Relaxed structures from a DFT study of OBO adsorbed on Ru(10-15)

They can include metastable forms and reference structures, such as a clean host or a free molecule. Learned potentials proposed many of the starting structures, and made any amorphous part.

A slab (BO2Ru80), relaxed in rev-vdW-DF2 with the first 40 atoms held:
83
Lattice="12.5651 0 0 -1.1695 10.7792 0 0 0 22.5" pbc="T T F"
Ru 6.883 0.747 6
Ru 6.591 3.442 6
Ru 6.299 6.136 6
Ru 6.006 8.831 6
Ru 0.308 0.034 6.134
Ru 0.016 2.728 6.134
Ru -0.276 5.423 6.134
Ru -0.569 8.118 6.134
Ru 4.544 1.856 6.804
Ru 4.252 4.551 6.804
Ru 3.96 7.246 6.804
Ru 3.667 9.941 6.804
Ru 10.535 1.143 6.937
Ru 10.242 3.838 6.937
Ru 9.95 6.533 6.937
Ru 9.657 9.227 6.937
Ru 2.498 0.271 7.607
Ru 2.205 2.966 7.607
Ru 1.913 5.661 7.607
Ru 1.621 8.355 7.607
Ru 8.196 2.252 7.741
Ru 7.903 4.947 7.741
Ru 7.611 7.642 7.741
Ru 7.318 10.337 7.741
Ru 0.159 1.381 8.411
Ru -0.134 4.075 8.411
Ru -0.426 6.77 8.411
Ru -0.718 9.465 8.411
Ru 6.149 0.667 8.544
Ru 5.857 3.362 8.544
Ru 5.564 6.057 8.544
Ru 5.272 8.752 8.544
Ru 10.385 2.49 9.214
Ru 10.092 5.185 9.214
Ru 9.8 7.88 9.214
Ru 9.508 10.574 9.214
Ru 3.81 1.777 9.348
Ru 3.518 4.471 9.348
Ru 3.225 7.166 9.348
Ru 2.933 9.861 9.348
Ru 8.344 0.902 10.007
Ru 8.05 3.6 10.012
Ru 7.758 6.298 10.007
Ru 7.473 8.991 10.011
Ru 1.769 0.193 10.116
Ru 1.475 2.881 10.108
Ru 1.184 5.586 10.108
Ru 0.891 8.273 10.116
Ru 5.999 2.015 10.798
Ru 5.701 4.709 10.801
Ru 5.421 7.412 10.796
Ru 5.124 10.093 10.802
Ru 11.683 3.994 10.946
Ru 11.09 9.383 10.939
Ru 11.974 1.309 10.951
Ru 11.392 6.679 10.951
Ru 3.936 0.425 11.647
Ru 3.627 3.118 11.641
Ru 3.055 8.518 11.635
Ru 9.646 2.4 11.732
Ru 9.353 5.114 11.727
Ru 3.34 5.812 11.654
Ru 9.042 7.793 11.74
Ru 8.748 10.495 11.74
Ru 1.574 1.531 12.331
Ru 1.313 4.232 12.302
Ru 0.991 6.921 12.33
Ru 0.694 9.618 12.324
Ru 7.536 0.794 12.469
Ru 7.258 3.516 12.49
Ru 6.944 6.233 12.467
Ru 6.686 8.906 12.476
Ru 11.916 2.661 13.13
Ru 11.625 5.345 13.13
Ru 11.312 8.052 13.083
Ru 11.019 10.73 13.083
Ru 5.286 1.923 13.233
Ru 4.99 4.648 13.237
Ru 4.725 7.33 13.225
Ru 4.439 10.023 13.233
B 9.452 3.743 13.733
O 8.244 3.62 14.291
O 10.694 3.89 14.341

A slab (BO2Ru80), relaxed in rev-vdW-DF2 with the first 40 atoms held:
83
Lattice="12.5651 0 0 -1.1695 10.7792 0 0 0 22.5" pbc="T T F"
Ru 6.883 0.747 6
Ru 6.591 3.442 6
Ru 6.299 6.136 6
Ru 6.006 8.831 6
Ru 0.308 0.034 6.134
Ru 0.016 2.728 6.134
Ru -0.276 5.423 6.134
Ru -0.569 8.118 6.134
Ru 4.544 1.856 6.804
Ru 4.252 4.551 6.804
Ru 3.96 7.246 6.804
Ru 3.667 9.941 6.804
Ru 10.535 1.143 6.937
Ru 10.242 3.838 6.937
Ru 9.95 6.533 6.937
Ru 9.657 9.227 6.937
Ru 2.498 0.271 7.607
Ru 2.205 2.966 7.607
Ru 1.913 5.661 7.607
Ru 1.621 8.355 7.607
Ru 8.196 2.252 7.741
Ru 7.903 4.947 7.741
Ru 7.611 7.642 7.741
Ru 7.318 10.337 7.741
Ru 0.159 1.381 8.411
Ru -0.134 4.075 8.411
Ru -0.426 6.77 8.411
Ru -0.718 9.465 8.411
Ru 6.149 0.667 8.544
Ru 5.857 3.362 8.544
Ru 5.564 6.057 8.544
Ru 5.272 8.752 8.544
Ru 10.385 2.49 9.214
Ru 10.092 5.185 9.214
Ru 9.8 7.88 9.214
Ru 9.508 10.574 9.214
Ru 3.81 1.777 9.348
Ru 3.518 4.471 9.348
Ru 3.225 7.166 9.348
Ru 2.933 9.861 9.348
Ru 8.35 0.906 10.012
Ru 8.055 3.602 10.009
Ru 7.764 6.296 10.009
Ru 7.47 8.99 10.009
Ru 1.765 0.193 10.114
Ru 1.473 2.884 10.114
Ru 1.183 5.577 10.114
Ru 0.89 8.279 10.114
Ru 6.002 2.015 10.795
Ru 5.711 4.709 10.794
Ru 5.419 7.406 10.795
Ru 5.127 10.101 10.795
Ru 11.684 3.995 10.939
Ru 11.384 6.688 10.939
Ru 11.1 9.383 10.939
Ru 11.986 1.301 10.958
Ru 3.926 0.425 11.646
Ru 3.634 3.121 11.646
Ru 3.344 5.817 11.644
Ru 3.052 8.51 11.645
Ru 9.638 2.412 11.715
Ru 9.338 5.099 11.736
Ru 9.045 7.801 11.737
Ru 8.762 10.491 11.716
Ru 1.582 1.534 12.329
Ru 1.289 4.226 12.323
Ru 1 6.923 12.317
Ru 0.704 9.621 12.324
Ru 7.549 0.82 12.47
Ru 7.258 3.516 12.469
Ru 6.967 6.21 12.469
Ru 6.674 8.905 12.469
Ru 11.905 2.695 13.137
Ru 11.595 5.376 13.088
Ru 11.308 8.015 13.087
Ru 11.036 10.701 13.136
Ru 5.324 1.942 13.229
Ru 5.03 4.636 13.229
Ru 4.738 7.331 13.23
Ru 4.447 10.026 13.23
B 11.592 1.258 15.018
O 10.534 10.754 15.15
O 11.429 2.536 15.151

A slab (BO2Ru80), relaxed in rev-vdW-DF2 with the first 40 atoms held:
83
Lattice="12.5651 0 0 -1.1695 10.7792 0 0 0 22.5" pbc="T T F"
Ru 6.883 0.747 6
Ru 6.591 3.442 6
Ru 6.299 6.136 6
Ru 6.006 8.831 6
Ru 0.308 0.034 6.134
Ru 0.016 2.728 6.134
Ru -0.276 5.423 6.134
Ru -0.569 8.118 6.134
Ru 4.544 1.856 6.804
Ru 4.252 4.551 6.804
Ru 3.96 7.246 6.804
Ru 3.667 9.941 6.804
Ru 10.535 1.143 6.937
Ru 10.242 3.838 6.937
Ru 9.95 6.533 6.937
Ru 9.657 9.227 6.937
Ru 2.498 0.271 7.607
Ru 2.205 2.966 7.607
Ru 1.913 5.661 7.607
Ru 1.621 8.355 7.607
Ru 8.196 2.252 7.741
Ru 7.903 4.947 7.741
Ru 7.611 7.642 7.741
Ru 7.318 10.337 7.741
Ru 0.159 1.381 8.411
Ru -0.134 4.075 8.411
Ru -0.426 6.77 8.411
Ru -0.718 9.465 8.411
Ru 6.149 0.667 8.544
Ru 5.857 3.362 8.544
Ru 5.564 6.057 8.544
Ru 5.272 8.752 8.544
Ru 10.385 2.49 9.214
Ru 10.092 5.185 9.214
Ru 9.8 7.88 9.214
Ru 9.508 10.574 9.214
Ru 3.81 1.777 9.348
Ru 3.518 4.471 9.348
Ru 3.225 7.166 9.348
Ru 2.933 9.861 9.348
Ru 8.349 0.906 10.009
Ru 8.055 3.6 10.009
Ru 7.765 6.296 10.012
Ru 7.47 8.991 10.009
Ru 1.768 0.188 10.114
Ru 1.475 2.889 10.114
Ru 1.18 5.582 10.114
Ru 0.888 8.273 10.114
Ru 6.003 2.017 10.795
Ru 5.711 4.711 10.795
Ru 5.417 7.404 10.795
Ru 5.126 10.098 10.794
Ru 11.968 1.298 10.939
Ru 11.684 3.994 10.939
Ru 11.1 9.384 10.939
Ru 11.402 6.69 10.958
Ru 3.929 0.428 11.644
Ru 3.637 3.12 11.644
Ru 3.341 5.815 11.646
Ru 3.049 8.511 11.646
Ru 9.629 2.412 11.736
Ru 9.347 5.101 11.716
Ru 9.054 7.801 11.715
Ru 8.753 10.489 11.735
Ru 1.585 1.534 12.318
Ru 1.289 4.231 12.324
Ru 0.997 6.923 12.328
Ru 0.704 9.615 12.324
Ru 7.552 0.821 12.469
Ru 7.259 3.515 12.47
Ru 6.965 6.21 12.47
Ru 6.673 8.906 12.469
Ru 11.893 2.626 13.087
Ru 11.622 5.311 13.137
Ru 11.32 8.084 13.137
Ru 11.011 10.765 13.087
Ru 5.323 1.941 13.23
Ru 5.032 4.636 13.23
Ru 4.739 7.332 13.229
Ru 4.445 10.025 13.229
B 11.006 6.647 15.023
O 11.12 5.364 15.152
O 10.841 7.925 15.152

A slab (BO2Ru80), relaxed in rev-vdW-DF2 with the first 40 atoms held:
83
Lattice="12.5651 0 0 -1.1695 10.7792 0 0 0 22.5" pbc="T T F"
Ru 6.883 0.747 6
Ru 6.591 3.442 6
Ru 6.299 6.136 6
Ru 6.006 8.831 6
Ru 0.308 0.034 6.134
Ru 0.016 2.728 6.134
Ru -0.276 5.423 6.134
Ru -0.569 8.118 6.134
Ru 4.544 1.856 6.804
Ru 4.252 4.551 6.804
Ru 3.96 7.246 6.804
Ru 3.667 9.941 6.804
Ru 10.535 1.143 6.937
Ru 10.242 3.838 6.937
Ru 9.95 6.533 6.937
Ru 9.657 9.227 6.937
Ru 2.498 0.271 7.607
Ru 2.205 2.966 7.607
Ru 1.913 5.661 7.607
Ru 1.621 8.355 7.607
Ru 8.196 2.252 7.741
Ru 7.903 4.947 7.741
Ru 7.611 7.642 7.741
Ru 7.318 10.337 7.741
Ru 0.159 1.381 8.411
Ru -0.134 4.075 8.411
Ru -0.426 6.77 8.411
Ru -0.718 9.465 8.411
Ru 6.149 0.667 8.544
Ru 5.857 3.362 8.544
Ru 5.564 6.057 8.544
Ru 5.272 8.752 8.544
Ru 10.385 2.49 9.214
Ru 10.092 5.185 9.214
Ru 9.8 7.88 9.214
Ru 9.508 10.574 9.214
Ru 3.81 1.777 9.348
Ru 3.518 4.471 9.348
Ru 3.225 7.166 9.348
Ru 2.933 9.861 9.348
Ru 8.343 0.908 10.007
Ru 8.057 3.601 10.011
Ru 7.758 6.292 10.007
Ru 7.465 8.99 10.012
Ru 1.769 0.197 10.108
Ru 1.476 2.883 10.116
Ru 1.184 5.583 10.116
Ru 0.89 8.271 10.108
Ru 6.006 2.023 10.796
Ru 5.709 4.704 10.802
Ru 5.415 7.405 10.799
Ru 5.116 10.099 10.801
Ru 11.675 3.993 10.94
Ru 11.098 9.383 10.946
Ru 11.977 1.29 10.951
Ru 11.389 6.699 10.952
Ru 3.64 3.128 11.635
Ru 3.351 5.814 11.647
Ru 3.042 8.508 11.641
Ru 3.924 0.422 11.654
Ru 9.626 2.404 11.74
Ru 9.332 5.106 11.739
Ru 9.062 7.789 11.727
Ru 8.768 10.504 11.731
Ru 1.575 1.532 12.33
Ru 1.279 4.229 12.324
Ru 0.989 6.921 12.331
Ru 0.728 9.621 12.302
Ru 7.529 0.843 12.468
Ru 7.27 3.516 12.476
Ru 6.951 6.184 12.469
Ru 6.673 8.906 12.49
Ru 11.898 2.663 13.084
Ru 11.603 5.34 13.084
Ru 11.33 8.051 13.131
Ru 11.04 10.735 13.13
Ru 5.31 1.94 13.225
Ru 5.024 4.633 13.232
Ru 4.701 7.312 13.234
Ru 4.405 10.038 13.236
B 8.864 9.154 13.735
O 7.659 9.013 14.293
O 10.11 9.28 14.341

A slab (BO2Ru80), relaxed in rev-vdW-DF2 with the first 40 atoms held:
83
Lattice="12.5651 0 0 -1.1695 10.7792 0 0 0 22.5" pbc="T T F"
Ru 6.883 0.747 6
Ru 6.591 3.442 6
Ru 6.299 6.136 6
Ru 6.006 8.831 6
Ru 0.308 0.034 6.134
Ru 0.016 2.728 6.134
Ru -0.276 5.423 6.134
Ru -0.569 8.118 6.134
Ru 4.544 1.856 6.804
Ru 4.252 4.551 6.804
Ru 3.96 7.246 6.804
Ru 3.667 9.941 6.804
Ru 10.535 1.143 6.937
Ru 10.242 3.838 6.937
Ru 9.95 6.533 6.937
Ru 9.657 9.227 6.937
Ru 2.498 0.271 7.607
Ru 2.205 2.966 7.607
Ru 1.913 5.661 7.607
Ru 1.621 8.355 7.607
Ru 8.196 2.252 7.741
Ru 7.903 4.947 7.741
Ru 7.611 7.642 7.741
Ru 7.318 10.337 7.741
Ru 0.159 1.381 8.411
Ru -0.134 4.075 8.411
Ru -0.426 6.77 8.411
Ru -0.718 9.465 8.411
Ru 6.149 0.667 8.544
Ru 5.857 3.362 8.544
Ru 5.564 6.057 8.544
Ru 5.272 8.752 8.544
Ru 10.385 2.49 9.214
Ru 10.092 5.185 9.214
Ru 9.8 7.88 9.214
Ru 9.508 10.574 9.214
Ru 3.81 1.777 9.348
Ru 3.518 4.471 9.348
Ru 3.225 7.166 9.348
Ru 2.933 9.861 9.348
Ru 8.341 0.904 10.009
Ru 8.056 3.6 10.006
Ru 7.764 6.298 10.006
Ru 7.47 8.991 10.004
Ru 1.768 0.192 10.107
Ru 1.481 2.892 10.131
Ru 1.185 5.581 10.121
Ru 0.897 8.272 10.13
Ru 5.989 2.024 10.807
Ru 5.708 4.707 10.792
Ru 5.415 7.407 10.792
Ru 5.115 10.089 10.807
Ru 11.966 1.311 10.924
Ru 11.678 3.997 10.928
Ru 11.382 6.689 10.931
Ru 11.096 9.368 10.926
Ru 3.954 0.43 11.629
Ru 3.637 3.127 11.65
Ru 3.053 8.503 11.65
Ru 9.343 5.109 11.735
Ru 3.344 5.816 11.658
Ru 9.054 7.792 11.74
Ru 9.618 2.409 11.752
Ru 8.742 10.491 11.767
Ru 1.559 1.514 12.344
Ru 1.278 4.232 12.329
Ru 0.99 6.92 12.328
Ru 0.683 9.635 12.344
Ru 7.577 0.822 12.462
Ru 7.261 3.514 12.47
Ru 6.963 6.21 12.465
Ru 6.676 8.908 12.472
Ru 11.842 2.683 13.075
Ru 11.602 5.35 13.081
Ru 11.277 8.006 13.081
Ru 10.895 10.723 13.063
Ru 5.038 4.633 13.223
Ru 4.745 7.336 13.223
Ru 5.33 1.988 13.298
Ru 4.463 9.981 13.297
B 3.373 0.367 13.754
O 2.063 0.223 14.107
O 4.491 0.487 14.564
